Relaxed structures: NiGa on CdS(000-1)

The contact is strained to fit the semiconductor's face, in one or more orientations, and the learned potential PET-MAD chose the terminations. DFT then relaxed each cell, with the semiconductor's middle held.

A periodic cell with two interfaces (Cd21Ga24Ni24S24), relaxed in r2SCAN:
93
Lattice="6.2555 3.6116 0 -6.2555 3.6116 0 -0.0787 -0.1857 39.1305" pbc="T T T"
Cd -2.085 1.204 1.277
Cd 2.085 1.204 1.277
Cd 0 4.816 1.277
S 0 0 2.111
S -2.085 3.612 2.111
S 2.085 3.612 2.111
Cd 0 0 4.666
Cd -2.085 3.612 4.666
Cd 2.085 3.612 4.666
S -2.085 1.204 5.5
S 2.085 1.204 5.5
S 0 4.816 5.5
Cd -2.1 1.185 8.058
Cd 2.071 1.185 8.058
Cd -0.015 4.797 8.058
S -0.015 -0.02 8.877
S -2.1 3.591 8.877
S 2.07 3.591 8.877
Cd -2.12 3.556 11.442
Cd 2.05 3.556 11.442
Cd 6.221 3.556 11.442
S 2.05 1.144 12.279
S -0.035 4.756 12.279
S 4.135 4.756 12.279
Ni -2.125 1.227 14.471
Ni 2.046 1.227 14.471
Ni -0.039 4.839 14.471
Ga -4.212 2.399 14.944
Ga -0.041 2.399 14.944
Ga 4.129 2.399 14.944
Ni -0.044 -0.038 15.912
Ni -2.129 3.574 15.912
Ni 2.042 3.574 15.912
Ga -2.133 1.161 16.787
Ga 2.037 1.161 16.787
Ga -0.048 4.773 16.787
Ni -4.221 2.364 17.556
Ni -0.051 2.364 17.556
Ni 4.12 2.364 17.556
Ga -0.053 -0.037 18.36
Ga -2.138 3.574 18.36
Ga 2.032 3.574 18.36
Ni -2.142 1.162 19.259
Ni 2.029 1.162 19.259
Ni -0.056 4.774 19.259
Ga -4.225 2.376 19.989
Ga -0.055 2.376 19.989
Ga 4.115 2.376 19.989
Ni -0.054 -0.033 20.824
Ni -2.14 3.579 20.824
Ni 2.031 3.579 20.824
Ga -2.139 1.197 21.725
Ga 2.031 1.198 21.725
Ga -0.054 4.809 21.725
Ni -4.223 2.426 22.407
Ni -0.052 2.426 22.407
Ni 4.118 2.426 22.407
Ga -0.056 -0.036 23.285
Ga -2.141 3.575 23.285
Ga 2.029 3.575 23.285
Ni -2.143 1.12 24.275
Ni 2.027 1.12 24.275
Ni -0.058 4.732 24.275
Ga -4.228 2.335 24.882
Ga -0.058 2.335 24.882
Ga 4.112 2.335 24.882
Ni -2.137 3.412 25.698
Ni 2.034 3.412 25.698
Ni -0.051 7.024 25.698
Ga -2.155 1.21 26.657
Ga 2.015 1.21 26.657
Ga -0.07 4.822 26.657
S -0.088 0.664 27.839
S -2.173 4.276 27.839
S 1.997 4.276 27.839
Cd -2.168 3.351 30.252
Cd 2.003 3.351 30.252
Cd -0.082 6.962 30.252
S -4.253 4.588 31.076
S -0.082 4.588 31.076
S 4.088 4.588 31.076
Cd -4.249 4.63 33.63
Cd -0.079 4.63 33.63
Cd 4.092 4.63 33.63
S -2.164 3.426 34.465
S 2.006 3.426 34.465
S -0.079 7.038 34.465
Cd -2.164 3.426 37.019
Cd 2.006 3.426 37.019
Cd -0.079 7.038 37.019
S -4.249 4.63 37.853
S -0.079 4.63 37.853
S 4.092 4.63 37.853

A periodic cell with two interfaces (Cd42Ga51Ni51S48), relaxed in r2SCAN:
192
Lattice="-4.1703 7.2232 0 -8.3407 -7.2232 0 4.202 1.6058 39.5876" pbc="T T T"
Cd -8.341 -2.408 1.277
Cd -4.17 -2.408 1.277
Cd -10.426 1.204 1.277
Cd -6.255 1.204 1.277
Cd -2.085 1.204 1.277
Cd -4.17 4.816 1.277
S -6.255 -3.612 2.111
S -8.341 0 2.111
S -4.17 0 2.111
S 0 0 2.111
S -6.255 3.612 2.111
S -2.085 3.612 2.111
Cd -6.255 -3.612 4.666
Cd -8.341 0 4.666
Cd -4.17 0 4.666
Cd 0 0 4.666
Cd -6.255 3.612 4.666
Cd -2.085 3.612 4.666
S -8.341 -2.408 5.5
S -4.17 -2.408 5.5
S -10.426 1.204 5.5
S -6.255 1.204 5.5
S -2.085 1.204 5.5
S -4.17 4.816 5.5
Cd -8.399 -2.442 8.048
Cd -10.485 1.171 8.048
Cd -4.131 -2.389 8.05
Cd -6.216 1.222 8.05
Cd -2.066 1.211 8.054
Cd -4.151 4.823 8.054
S -6.257 -3.612 8.721
S -8.343 -0.001 8.718
S -4.141 0.012 8.905
S -6.226 3.624 8.904
S -0.029 -0.021 8.995
S -2.114 3.591 8.994
Cd -6.276 -3.614 11.247
Cd -8.362 -0.005 11.243
Cd -4.154 -0.004 11.471
Cd -6.238 3.609 11.471
Cd -0.03 -0.024 11.583
Cd -2.114 3.588 11.581
S -6.227 -5.996 12.098
S -8.313 -2.383 12.101
S -4.202 -2.441 12.129
S -6.29 1.17 12.122
S -2.107 1.185 12.553
S -4.19 4.796 12.553
Ni -4.831 -2.823 14.178
Ni -7.721 -2.033 14.175
Ni -6.913 0.793 14.175
Ni -9.807 1.579 14.171
Ga -2.123 1.174 14.965
Ga -4.206 4.787 14.966
Ga -6.798 -3.908 15.221
Ga -2.991 -1.764 15.211
Ga -5.771 -0.956 15.215
Ga -8.879 -0.293 15.221
Ga 0.882 0.513 15.213
Ga -5.077 1.854 15.21
Ga -7.854 2.656 15.218
Ga -1.202 4.121 15.216
Ni -1.06 -0.617 16.281
Ni -3.143 2.992 16.286
Ni -3.805 0.17 16.509
Ni -0.422 2.166 16.489
Ni -5.881 3.791 16.516
Ni -2.498 5.783 16.485
Ni -5.568 -5.595 16.71
Ni -4.922 -2.879 16.709
Ni -7.654 -1.981 16.718
Ni -6.997 0.742 16.704
Ga -6.842 -3.922 17.931
Ga -2.93 -1.732 17.888
Ga -5.74 -0.947 17.924
Ga -8.907 -0.296 17.936
Ga 0.779 0.458 17.887
Ga -2.107 1.18 17.879
Ga -5.002 1.889 17.885
Ga -7.824 2.666 17.93
Ga -1.302 4.078 17.888
Ga -4.176 4.803 17.881
Ni -5.928 3.754 19.247
Ni -5.681 -5.651 19.311
Ni -4.905 -2.881 19.288
Ni -7.752 -2.03 19.319
Ni -1.079 -0.638 19.261
Ni -3.865 0.127 19.257
Ni -6.941 0.753 19.285
Ni -0.342 2.227 19.258
Ni -3.144 2.991 19.261
Ni -2.405 5.861 19.267
Ga -6.778 -3.873 20.645
Ga -2.929 -1.739 20.59
Ga -5.83 -1.021 20.594
Ga -8.822 -0.227 20.648
Ga 0.739 0.45 20.618
Ga -4.982 1.898 20.582
Ga -7.918 2.589 20.594
Ga -1.321 4.079 20.611
Ga -2.102 1.177 20.657
Ga -4.171 4.811 20.659
Ni -4.776 -2.864 21.916
Ni -3.961 0.079 21.939
Ni -6.807 0.811 21.909
Ni -6.044 3.688 21.919
Ni -5.834 -5.71 22.004
Ni -7.895 -2.076 21.999
Ni -0.264 2.282 22.004
Ni -3.121 3 22.039
Ni -2.302 5.937 22.008
Ni -1.085 -0.637 22.065
Ga -5.893 -1.081 23.212
Ga -2.926 -1.739 23.299
Ga -4.914 1.938 23.294
Ga -7.985 2.521 23.262
Ga -6.744 -3.85 23.367
Ga -8.764 -0.163 23.381
Ga 0.694 0.44 23.39
Ga -2.115 1.181 23.382
Ga -1.361 4.064 23.36
Ga -4.175 4.807 23.368
Ni -4.741 -2.883 24.527
Ni -6.685 0.867 24.501
Ni -7.977 -2.105 24.643
Ni -3.992 0.059 24.59
Ni -6.057 3.666 24.597
Ni -2.286 5.973 24.739
Ni -5.925 -5.748 24.755
Ni -1.148 -0.683 24.783
Ni -0.266 2.29 24.758
Ni -3.106 3.042 24.797
Ga -5.93 -1.079 25.741
Ga -7.855 2.579 25.911
Ga -6.829 -3.911 26.127
Ga -3.003 -1.873 26.057
Ga -2.135 1.162 26.117
Ga -4.957 1.883 26.086
Ga -4.182 4.807 26.101
Ga -8.854 -0.161 26.161
Ga 0.653 0.414 26.233
Ga -1.334 4.152 26.182
Ni -4.996 -2.767 27.172
Ni -7.637 -1.914 27.24
Ni -4.223 -0.197 27.243
Ni -6.784 0.722 27.192
Ni -5.329 -5.366 27.39
Ni -1.338 -0.819 27.383
Ni -3.138 2.989 27.403
S -5.981 -1.021 28.394
S 1.362 0.663 28.409
Ga -6.327 2.679 28.42
S -2.628 0.892 28.508
S -0.901 4.18 28.477
S -4.807 4.474 28.55
S -4.338 -3.988 28.884
Cd -0.169 1.805 30.191
Cd -2.167 5.391 30.406
Cd -6.238 -1.961 30.842
Cd -3.887 1.45 30.859
Cd -1.801 -2.107 30.971
Cd -8.536 1.671 30.987
S 0.083 -0.594 31.544
S -6.122 2.613 31.5
S -0.035 6.476 31.526
S -4 -0.968 31.569
S 1.849 2.878 31.593
S -2.044 2.972 31.554
Cd -4.139 -0.802 34.087
Cd 0.032 -0.802 34.087
Cd -6.224 2.81 34.087
Cd -2.053 2.81 34.087
Cd 2.117 2.81 34.087
Cd 0.032 6.421 34.087
S -6.224 -2.006 34.922
S -2.053 -2.006 34.922
S -8.309 1.606 34.922
S -4.139 1.606 34.922
S 0.032 1.606 34.922
S -2.053 5.217 34.922
Cd -6.224 -2.006 37.476
Cd -2.053 -2.006 37.476
Cd -8.309 1.606 37.476
Cd -4.139 1.606 37.476
Cd 0.032 1.606 37.476
Cd -2.053 5.217 37.476
S -4.139 -0.802 38.31
S 0.032 -0.802 38.31
S -6.224 2.81 38.31
S -2.053 2.81 38.31
S 2.117 2.81 38.31
S 0.032 6.421 38.31
